Relaxed structures: P-4m2 AlInP2(100) [zincblende (110)] on Pm-3m SrZrO3(110)

1 cell of AlInP2(100) on 1 of SrZrO3(110), with [010] along [001]; the film is strained by +3.5% and +2.9% in the plane and −1.8% along its normal. The learned potential PET-MAD placed the film on the substrate, for up to three pairs of terminations. DFT then relaxed up to 6 Å on each side of the interface, with the rest of the substrate held and the rest of the film rigid, and the same atoms of each slab alone.

The interface (5 Al, 5 In, 21 O, 10 P, 7 Sr and 7 Zr atoms), relaxed in r2SCAN+rVV10:
55
Lattice="4.1398 0 0 0 5.8546 0 0 0 51.84" pbc="T T F"
O 2.075 4.827 6.593
O 0.002 2.68 7.302
Sr 0.002 0.119 7.45
Zr 2.072 3.133 7.505
O 2.071 1.164 8.664
O 2.069 4.005 9.265
Zr 2.07 0.033 10.342
O 0.001 5.761 10.383
Sr 0 3.079 10.548
O 2.07 1.464 11.858
O 2.07 4.391 11.858
Sr 0 0 13.322
O 0 2.927 13.322
Zr 2.07 2.927 13.322
O 2.07 1.464 14.786
O 2.07 4.391 14.786
O 0 0 16.249
Zr 2.07 0 16.249
Sr 0 2.927 16.249
O 2.07 1.464 17.713
O 2.07 4.391 17.713
Sr 0 0 19.176
O 0 2.927 19.176
Zr 2.07 2.927 19.176
O 2.07 1.464 20.64
O 2.07 4.391 20.64
Sr 0.001 3.019 22.033
Zr 2.068 5.845 22.109
O 4.139 5.854 22.071
O 2.072 4.08 23.296
O 2.064 1.056 23.896
O 4.139 2.984 24.569
Sr 4.133 5.569 24.788
Zr 2.073 2.877 24.951
O 2.05 4.555 26.117
P 4.092 1.101 27.375
Al 2.035 5.578 27.579
In 4.087 2.654 29.408
P 2.016 4.184 29.494
P 4.085 1.03 31.395
Al 2.015 5.581 31.432
In 4.083 2.65 33.385
P 2.015 4.203 33.385
P 4.086 1.012 35.349
Al 2.014 5.575 35.348
In 4.083 2.65 37.312
P 2.015 4.203 37.312
P 4.086 1.012 39.276
Al 2.014 5.575 39.276
In 4.089 2.665 41.209
P 2.02 4.232 41.248
P 4.094 1.036 43.234
Al 2.024 5.603 43.253
In 4.09 3.078 44.715
P 2.023 4.368 45.275

The strained slab of P-4m2 AlInP2(100) [zincblende (110)] alone (5 Al, 5 In and 10 P atoms), relaxed in r2SCAN+rVV10:
20
Lattice="4.1398 0 0 0 5.8546 0 0 0 32" pbc="T T F"
P 4.073 1.061 7.019
Al 2 0.055 7.654
In 4.076 2.613 9.065
P 2.005 4.141 9.203
P 4.069 1.004 11.101
Al 1.999 5.554 11.152
In 4.063 2.612 13.091
P 1.995 4.165 13.091
P 4.066 0.974 15.055
Al 1.994 5.537 15.055
In 4.063 2.612 17.019
P 1.995 4.165 17.019
P 4.066 0.974 18.983
Al 1.994 5.537 18.982
In 4.069 2.627 20.915
P 2 4.194 20.955
P 4.074 0.999 22.941
Al 2.004 5.566 22.959
In 4.07 3.04 24.422
P 2.003 4.33 24.981

The interface (5 Al, 5 In, 21 O, 10 P, 7 Sr and 7 Zr atoms), relaxed in r2SCAN+rVV10:
55
Lattice="4.1398 0 0 0 5.8546 0 0 0 53.76" pbc="T T F"
O 2.075 4.827 7.396
O 0.002 2.68 8.104
Sr 0.002 0.119 8.253
Zr 2.072 3.133 8.308
O 2.071 1.164 9.467
O 2.069 4.005 10.068
Zr 2.07 0.033 11.145
O 0.001 5.761 11.186
Sr 0 3.079 11.351
O 2.07 1.464 12.661
O 2.07 4.391 12.661
Sr 0 0 14.125
O 0 2.927 14.125
Zr 2.07 2.927 14.125
O 2.07 1.464 15.588
O 2.07 4.391 15.588
O 0 0 17.052
Zr 2.07 0 17.052
Sr 0 2.927 17.052
O 2.07 1.464 18.516
O 2.07 4.391 18.516
Sr 0 0 19.979
O 0 2.927 19.979
Zr 2.07 2.927 19.979
O 2.07 1.464 21.443
O 2.07 4.391 21.443
Sr 4.139 3.042 22.792
Zr 2.069 5.848 22.928
O 4.139 5.838 22.891
O 2.07 4.016 24.027
O 2.068 0.962 24.756
O 4.139 2.877 25.367
Zr 2.07 2.883 25.678
Sr 4.138 5.602 25.711
O 2.066 4.49 26.847
P 4.129 1.161 28.437
In 2.06 5.506 28.73
Al 4.128 2.405 30.448
P 2.058 3.695 30.485
P 4.127 1.041 32.438
In 2.058 5.346 32.454
Al 4.125 2.411 34.408
P 2.057 3.703 34.409
P 4.126 1.039 36.373
In 2.054 5.34 36.372
Al 4.125 2.411 38.336
P 2.057 3.703 38.336
P 4.126 1.039 40.3
In 2.054 5.34 40.3
Al 4.13 2.429 42.239
P 2.061 3.735 42.291
P 4.135 1.017 44.192
In 2.066 5.343 44.327
Al 4.131 2.787 45.74
P 2.064 3.795 46.374

The strained slab of P-4m2 AlInP2(100) [zincblende (110)] alone (5 Al, 5 In and 10 P atoms), relaxed in r2SCAN+rVV10:
20
Lattice="4.1398 0 0 0 5.8546 0 0 0 32" pbc="T T F"
P 4.117 1.167 7.012
In 2.047 5.726 7.564
Al 4.116 2.39 9.034
P 2.046 3.69 9.054
P 4.115 1.036 11.049
In 2.046 5.33 11.066
Al 4.113 2.391 13.016
P 2.044 3.682 13.017
P 4.114 1.018 14.98
In 2.042 5.32 14.98
Al 4.113 2.391 16.944
P 2.044 3.682 16.944
P 4.114 1.018 18.908
In 2.042 5.32 18.908
Al 4.118 2.408 20.846
P 2.049 3.714 20.899
P 4.122 0.997 22.8
In 2.054 5.323 22.934
Al 4.119 2.767 24.348
P 2.052 3.775 24.982
